Relaxed structures: R-3 CaPtF6(01-12) on P63mc GaN(11-20)

1 cell of CaPtF6(01-12) on 1 of GaN(11-20), with [2-1-10] along [0001]; the film is strained by +2.3% and −4.6% in the plane and +0.5% along its normal. The learned potential PET-MAD placed the film on the substrate, for up to three pairs of terminations. DFT then relaxed up to 6 Å on each side of the interface, with the rest of the substrate held and the rest of the film rigid, and the same atoms of each slab alone.

The interface (5 Ca, 30 F, 24 Ga, 24 N and 5 Pt atoms), relaxed in r2SCAN+rVV10:
88
Lattice="5.1828 0 0 0 5.512 0 0 0 50.4" pbc="T T F"
N 3.25 0.934 6.695
N 0.658 4.575 6.696
Ga 5.057 0.725 6.923
Ga 2.465 4.783 6.921
Ga 2.592 1.857 8.244
Ga 5.181 3.653 8.243
N 0.642 1.835 8.282
N 3.233 3.675 8.282
N 3.223 0.927 9.871
Ga 5.177 0.911 9.899
N 0.632 4.583 9.871
Ga 2.586 4.6 9.899
N 0.639 1.837 11.466
Ga 2.591 1.837 11.466
Ga 0 3.675 11.466
N 3.23 3.675 11.466
Ga 0 0.919 13.057
N 3.23 0.919 13.057
N 0.639 4.593 13.057
Ga 2.591 4.593 13.057
N 0.639 1.837 14.648
Ga 2.591 1.837 14.648
Ga 0 3.675 14.648
N 3.23 3.675 14.648
Ga 0 0.919 16.24
N 3.23 0.919 16.24
N 0.639 4.593 16.24
Ga 2.591 4.593 16.24
N 0.639 1.837 17.831
Ga 2.591 1.837 17.831
Ga 0 3.675 17.831
N 3.23 3.675 17.831
Ga 0.004 0.919 19.433
N 3.233 0.917 19.42
N 0.641 4.595 19.414
Ga 2.59 4.595 19.408
N 0.638 1.823 21.043
Ga 2.596 1.84 21
N 3.232 3.672 20.97
Ga 5.179 3.666 20.99
N 3.234 0.899 22.614
N 0.66 4.583 22.584
Ga 2.606 4.59 22.591
Ga 0.002 0.889 22.669
Ga 2.48 1.975 24.016
Ga 5.125 3.524 24.015
N 3.293 3.627 24.046
N 0.633 1.775 24.295
F 1.072 4.494 25.516
F 2.937 2.038 26.262
F 3.842 4.8 26.428
Ca 5.164 1.007 26.642
Pt 2.277 3.809 26.963
F 0.715 2.868 27.589
F 1.683 5.448 27.748
F 3.315 3.299 28.498
F 4.409 0.704 28.892
F 1.649 1.278 29.997
F 0.758 4.198 30.02
Pt 0.052 0.387 30.621
Ca 2.645 3.149 30.667
F 4.493 2.048 31.275
F 3.636 5.038 31.295
F 0.911 0.069 32.338
F 1.789 2.821 32.701
F 4.247 3.373 33.743
F 3.383 0.851 33.766
Pt 2.646 2.511 34.423
Ca 0.051 5.267 34.422
F 1.044 1.646 35.097
F 1.902 4.169 35.077
F 3.503 2.19 36.14
F 4.38 4.941 36.504
F 1.656 5.493 37.546
F 0.792 2.971 37.569
Ca 2.643 1.875 38.224
Pt 0.054 4.631 38.225
F 4.527 0.809 38.866
F 3.654 3.746 38.9
F 0.954 4.311 39.918
F 1.934 1.597 40.379
F 3.525 5.005 41.416
F 4.413 2.088 41.451
Ca 0.273 3.963 41.984
Pt 2.83 1.174 42.088
F 1.248 0.273 42.744
F 2.107 2.856 42.759
F 3.734 0.75 43.714

The strained slab of R-3 CaPtF6(01-12) alone (5 Ca, 30 F and 5 Pt atoms), relaxed in r2SCAN+rVV10:
40
Lattice="5.1828 0 0 0 5.512 0 0 0 32" pbc="T T F"
F 1.535 4.263 6.754
F 3.176 2.144 7.675
F 4.031 4.724 7.709
Ca 5.017 1.034 8.443
Pt 2.452 3.818 8.365
F 0.869 2.898 9
F 1.746 5.492 9.048
F 3.368 3.364 10.055
F 4.345 0.664 10.521
F 1.635 1.228 11.551
F 0.757 4.163 11.587
Pt 0.051 0.341 12.219
Ca 2.656 3.106 12.189
F 4.497 2.004 12.86
F 3.64 4.993 12.88
F 0.915 0.025 13.923
F 1.792 2.776 14.287
F 4.251 3.328 15.329
F 3.387 0.806 15.351
Pt 2.649 2.466 16.008
Ca 0.055 5.222 16.007
F 1.048 1.601 16.683
F 1.906 4.124 16.663
F 3.506 2.145 17.726
F 4.384 4.896 18.089
F 1.66 5.448 19.131
F 0.795 2.926 19.154
Ca 2.646 1.83 19.809
Pt 0.058 4.587 19.81
F 4.531 0.764 20.451
F 3.658 3.701 20.485
F 0.958 4.266 21.503
F 1.938 1.552 21.964
F 4.417 2.043 23.037
F 3.529 4.96 23.001
Ca 0.276 3.919 23.569
Pt 2.834 1.129 23.673
F 1.252 0.228 24.33
F 2.111 2.811 24.344
F 3.738 0.705 25.299
